Relaxed structures: P42/nmc HfO2(001) on R-3 MgTiO3(10-14)

6 cells of HfO2(001) on 2 of MgTiO3(10-14), with [110] along [1-210]; the film is strained by +0.1% and −1.8% in the plane and +0.6% along its normal. The learned potential PET-MAD placed the film on the substrate, for up to three pairs of terminations. DFT then relaxed up to 6 Å on each side of the interface, with the rest of the substrate held and the rest of the film rigid, and the same atoms of each slab alone.

The interface (42 Hf, 28 Mg, 168 O and 28 Ti atoms), relaxed in r2SCAN+rVV10:
266
Lattice="5.0446 0 0 0 14.8465 0 0 0 50.4" pbc="T T F"
O 1.511 0.132 6.638
O 1.511 7.556 6.638
O 4.233 1.174 7.288
O 0.624 4.9 7.313
O 4.233 8.598 7.288
O 0.624 12.323 7.313
Ti 0.158 6.671 7.614
Ti 0.158 14.094 7.614
Mg 0.089 2.909 7.757
Mg 0.089 10.332 7.757
Ti 2.603 0.723 7.936
Ti 2.603 8.147 7.936
Mg 2.415 4.56 8.2
Mg 2.415 11.983 8.2
O 1.931 2.525 8.311
O 3.389 6.304 8.252
O 1.931 9.949 8.311
O 3.389 13.728 8.252
O 1.003 7.198 9.136
O 1.003 14.621 9.136
O 4.057 3.638 9.28
O 4.057 11.061 9.28
O 3.237 0.958 10.012
O 3.237 8.381 10.012
O 1.683 4.57 10.083
O 1.683 11.993 10.083
Ti 2.542 2.631 10.322
Mg 2.542 6.423 10.329
Ti 2.542 10.054 10.322
Mg 2.542 13.847 10.329
Mg 0.012 0.454 10.773
Ti 0.001 4.191 10.776
Mg 0.012 7.877 10.773
Ti 0.001 11.615 10.776
O 0.852 2.289 11.039
O 0.852 9.712 11.039
O 4.348 5.884 11.1
O 4.348 13.307 11.1
O 3.515 3.225 11.812
O 3.515 10.649 11.812
O 1.538 7.025 11.993
O 1.538 14.448 11.993
O 4.203 0.549 12.741
O 0.697 4.377 12.728
O 4.203 7.972 12.741
O 0.697 11.8 12.728
Mg 0 2.377 13.044
Mg 0 9.8 13.044
Ti 0 6.082 13.052
Ti 0 13.505 13.052
Ti 2.522 0.181 13.474
Mg 2.522 3.886 13.482
Ti 2.522 7.605 13.474
Mg 2.522 11.309 13.482
O 1.826 1.886 13.798
O 3.364 5.715 13.785
O 1.826 9.309 13.798
O 3.364 13.138 13.785
O 0.984 6.661 14.533
O 0.984 14.084 14.533
O 4.061 3.03 14.701
O 4.061 10.453 14.701
O 3.219 0.382 15.437
O 1.681 3.977 15.449
O 3.219 7.805 15.437
O 1.681 11.4 15.449
Ti 2.522 2.087 15.76
Mg 2.522 5.805 15.752
Ti 2.522 9.51 15.76
Mg 2.522 13.228 15.752
Ti 0 3.61 16.182
Mg 0 7.314 16.19
Ti 0 11.033 16.182
Mg 0 14.738 16.19
O 0.842 1.719 16.493
O 4.348 5.314 16.506
O 0.842 9.143 16.493
O 4.348 12.737 16.506
O 3.506 2.666 17.241
O 3.506 10.089 17.241
O 1.538 6.458 17.41
O 1.538 13.881 17.41
O 0.697 3.81 18.145
O 0.697 11.233 18.145
O 4.203 7.405 18.157
O 4.203 14.828 18.157
Mg 0 1.81 18.46
Ti 0 5.515 18.469
Mg 0 9.233 18.46
Ti 0 12.938 18.469
Mg 2.522 3.319 18.898
Ti 2.522 7.038 18.89
Mg 2.522 10.742 18.898
Ti 2.522 14.461 18.89
O 1.826 1.319 19.214
O 3.364 5.147 19.201
O 1.826 8.742 19.214
O 3.364 12.571 19.201
O 0.985 6.078 19.948
O 0.988 13.537 19.929
O 4.056 9.854 20.067
O 4.066 2.463 20.2
O 3.236 7.216 20.85
O 1.667 3.403 20.908
O 1.716 10.824 20.87
O 3.184 14.682 20.87
Ti 2.528 1.552 21.239
Mg 2.545 5.225 21.199
Ti 2.54 8.909 21.155
Mg 2.49 12.671 21.17
Ti 0.008 10.425 21.507
Mg 5.021 14.261 21.528
Mg 0.03 6.707 21.644
Ti 0.013 3.044 21.691
O 4.393 12.163 21.721
O 0.853 8.559 21.837
O 0.849 1.177 21.989
O 4.357 4.734 22.023
O 3.57 9.513 22.585
O 3.455 2.088 22.772
O 1.358 13.416 22.792
O 1.601 5.84 22.871
O 0.611 10.639 23.512
O 4.299 6.837 23.609
O 4.077 14.348 23.576
O 0.674 3.212 23.661
Ti 4.916 12.353 23.652
Mg 0.125 8.647 23.877
Mg 5.023 1.22 24.006
Ti 0.023 4.965 24
O 3.159 12.069 24
Mg 2.488 10.252 24.107
Ti 2.447 13.884 24.234
Ti 2.551 6.619 24.299
O 2.055 8.291 24.293
Mg 2.494 2.726 24.519
O 3.498 4.519 24.839
O 1.69 0.653 25.017
O 1.022 5.762 25.416
O 0.453 12.593 25.39
O 3.984 1.559 25.881
O 3.101 10.572 26.013
O 2.723 13.451 26.066
O 1.575 3.292 26.219
O 3.275 6.701 26.206
O 0.451 8.91 26.168
Hf 4.173 12.182 26.761
Hf 2.286 5.064 26.989
Hf 2.666 0.334 27.055
Hf 0.01 2.632 27.182
Hf 4.663 7.506 27.324
Hf 1.817 9.864 27.3
O 3.927 4.118 27.809
O 4.156 13.938 27.894
O 0.531 11.236 28.011
O 1.059 6.31 28.125
O 1.204 1.347 28.162
O 3.294 8.776 28.235
O 3.13 11.288 28.596
O 3.724 1.49 28.656
O 1.29 3.874 28.72
O 1.579 13.901 28.693
O 3.575 6.347 28.82
O 0.793 8.742 28.855
Hf 5 0.002 29.511
Hf 4.877 5.022 29.623
Hf 4.545 10.142 29.623
Hf 2.289 2.482 29.845
Hf 2.244 7.528 29.841
Hf 2.226 12.515 29.903
O 3.639 3.808 30.675
O 0.891 11.185 30.742
O 3.676 13.724 30.694
O 0.96 1.281 30.79
O 0.941 6.232 30.791
O 3.582 8.808 30.804
O 3.434 1.394 31.346
O 1.108 3.713 31.316
O 3.423 6.354 31.348
O 3.45 11.291 31.278
O 1.074 13.645 31.312
O 1.13 8.651 31.391
Hf 2.237 0.118 32.349
Hf 4.76 2.592 32.349
Hf 2.237 5.066 32.349
Hf 4.76 7.541 32.349
Hf 2.237 10.015 32.349
Hf 4.76 12.49 32.349
O 0.976 1.355 33.393
O 3.499 3.829 33.393
O 0.976 6.304 33.393
O 3.499 8.778 33.393
O 0.976 11.253 33.393
O 3.499 13.727 33.393
O 3.499 1.355 33.896
O 0.976 3.829 33.896
O 3.499 6.304 33.896
O 0.976 8.778 33.896
O 3.499 11.253 33.896
O 0.976 13.727 33.896
Hf 4.76 0.118 34.941
Hf 2.237 2.592 34.941
Hf 4.76 5.066 34.941
Hf 2.237 7.541 34.941
Hf 4.76 10.015 34.941
Hf 2.237 12.49 34.941
O 0.976 1.355 35.985
O 3.499 3.829 35.985
O 0.976 6.304 35.985
O 3.499 8.778 35.985
O 0.976 11.253 35.985
O 3.499 13.727 35.985
O 3.499 1.355 36.488
O 0.976 3.829 36.488
O 3.499 6.304 36.488
O 0.976 8.778 36.488
O 3.499 11.253 36.488
O 0.976 13.727 36.488
Hf 2.237 0.118 37.532
Hf 4.76 2.592 37.532
Hf 2.237 5.066 37.532
Hf 4.76 7.541 37.532
Hf 2.237 10.015 37.532
Hf 4.76 12.49 37.532
O 0.984 1.362 38.553
O 3.506 3.837 38.553
O 0.984 6.311 38.553
O 3.506 8.786 38.553
O 0.984 11.26 38.553
O 3.506 13.734 38.553
O 3.505 1.36 39.146
O 0.982 3.834 39.146
O 3.505 6.309 39.146
O 0.982 8.783 39.146
O 3.505 11.257 39.146
O 0.982 13.732 39.146
Hf 4.754 0.113 40.154
Hf 2.232 2.588 40.154
Hf 4.754 5.062 40.154
Hf 2.232 7.537 40.154
Hf 4.754 10.011 40.154
Hf 2.232 12.485 40.154
O 0.986 1.338 41.137
O 3.508 3.813 41.137
O 0.986 6.287 41.137
O 3.508 8.762 41.137
O 0.986 11.236 41.137
O 3.508 13.71 41.137
O 3.51 1.336 41.858
O 0.988 3.811 41.858
O 3.51 6.285 41.858
O 0.988 8.759 41.858
O 3.51 11.234 41.858
O 0.988 13.708 41.858
Hf 2.246 0.101 42.806
Hf 4.768 2.575 42.806
Hf 2.246 5.05 42.806
Hf 4.768 7.524 42.806
Hf 2.246 9.999 42.806
Hf 4.768 12.473 42.806
O 0.986 1.338 43.761
O 3.508 3.813 43.761
O 0.986 6.287 43.761
O 3.508 8.761 43.761
O 0.986 11.236 43.761
O 3.508 13.71 43.761

The strained slab of P42/nmc HfO2(001) alone (42 Hf and 84 O atoms), relaxed in r2SCAN+rVV10:
126
Lattice="5.0446 0 0 0 14.8465 0 0 0 30.72" pbc="T T F"
O 3.543 1.379 6.553
O 1.021 3.853 6.553
O 3.545 6.327 6.553
O 1.022 8.801 6.553
O 3.544 11.276 6.554
O 1.02 13.751 6.554
Hf 2.282 0.141 7.505
Hf 4.805 2.616 7.504
Hf 2.283 5.09 7.505
Hf 4.806 7.564 7.505
Hf 2.283 10.038 7.505
Hf 4.805 12.513 7.505
O 1.024 1.381 8.452
O 3.546 3.855 8.452
O 1.026 6.33 8.452
O 3.547 8.804 8.451
O 1.025 11.278 8.452
O 3.545 13.752 8.452
O 3.539 1.375 9.17
O 1.017 3.85 9.169
O 3.541 6.324 9.17
O 1.017 8.798 9.17
O 3.54 11.273 9.169
O 1.016 13.747 9.17
Hf 4.766 0.106 10.151
Hf 2.244 2.58 10.151
Hf 4.767 5.054 10.151
Hf 2.245 7.529 10.151
Hf 4.767 10.003 10.151
Hf 2.244 12.478 10.151
O 0.992 1.339 11.161
O 3.514 3.814 11.161
O 0.992 6.287 11.161
O 3.515 8.762 11.161
O 0.992 11.236 11.161
O 3.514 13.711 11.161
O 3.511 1.337 11.748
O 0.989 3.811 11.748
O 3.511 6.286 11.748
O 0.99 8.759 11.748
O 3.511 11.235 11.748
O 0.99 13.708 11.748
Hf 2.237 0.111 12.769
Hf 4.76 2.586 12.769
Hf 2.237 5.06 12.769
Hf 4.76 7.535 12.769
Hf 2.237 10.009 12.769
Hf 4.76 12.483 12.769
O 0.976 1.349 13.813
O 3.499 3.823 13.813
O 0.976 6.297 13.813
O 3.499 8.772 13.813
O 0.976 11.246 13.813
O 3.499 13.721 13.813
O 3.499 1.349 14.316
O 0.976 3.823 14.316
O 3.499 6.297 14.316
O 0.976 8.772 14.316
O 3.499 11.246 14.316
O 0.976 13.721 14.316
Hf 4.76 0.111 15.361
Hf 2.237 2.586 15.361
Hf 4.76 5.06 15.361
Hf 2.237 7.535 15.361
Hf 4.76 10.009 15.361
Hf 2.237 12.483 15.361
O 0.976 1.349 16.405
O 3.499 3.823 16.405
O 0.976 6.297 16.405
O 3.499 8.772 16.405
O 0.976 11.246 16.405
O 3.499 13.721 16.405
O 3.499 1.349 16.908
O 0.976 3.823 16.908
O 3.499 6.297 16.908
O 0.976 8.772 16.908
O 3.499 11.246 16.908
O 0.976 13.721 16.908
Hf 2.237 0.111 17.953
Hf 4.76 2.586 17.953
Hf 2.237 5.06 17.953
Hf 4.76 7.535 17.953
Hf 2.237 10.009 17.953
Hf 4.76 12.483 17.953
O 0.984 1.356 18.973
O 3.506 3.83 18.973
O 0.984 6.305 18.973
O 3.506 8.779 18.973
O 0.984 11.254 18.973
O 3.506 13.728 18.973
O 3.505 1.353 19.566
O 0.982 3.828 19.566
O 3.505 6.302 19.566
O 0.982 8.777 19.566
O 3.505 11.251 19.566
O 0.982 13.726 19.566
Hf 4.754 0.107 20.574
Hf 2.232 2.581 20.574
Hf 4.754 5.056 20.574
Hf 2.232 7.53 20.574
Hf 4.754 10.005 20.574
Hf 2.232 12.479 20.574
O 0.986 1.332 21.557
O 3.508 3.806 21.557
O 0.986 6.281 21.557
O 3.508 8.755 21.557
O 0.986 11.23 21.557
O 3.508 13.704 21.557
O 3.51 1.33 22.278
O 0.988 3.804 22.278
O 3.51 6.279 22.278
O 0.988 8.753 22.278
O 3.51 11.228 22.278
O 0.988 13.702 22.278
Hf 2.246 0.095 23.226
Hf 4.768 2.569 23.226
Hf 2.246 5.043 23.226
Hf 4.768 7.518 23.226
Hf 2.246 9.992 23.226
Hf 4.768 12.467 23.226
O 0.986 1.332 24.181
O 3.508 3.806 24.181
O 0.986 6.281 24.181
O 3.508 8.755 24.181
O 0.986 11.229 24.181
O 3.508 13.704 24.181
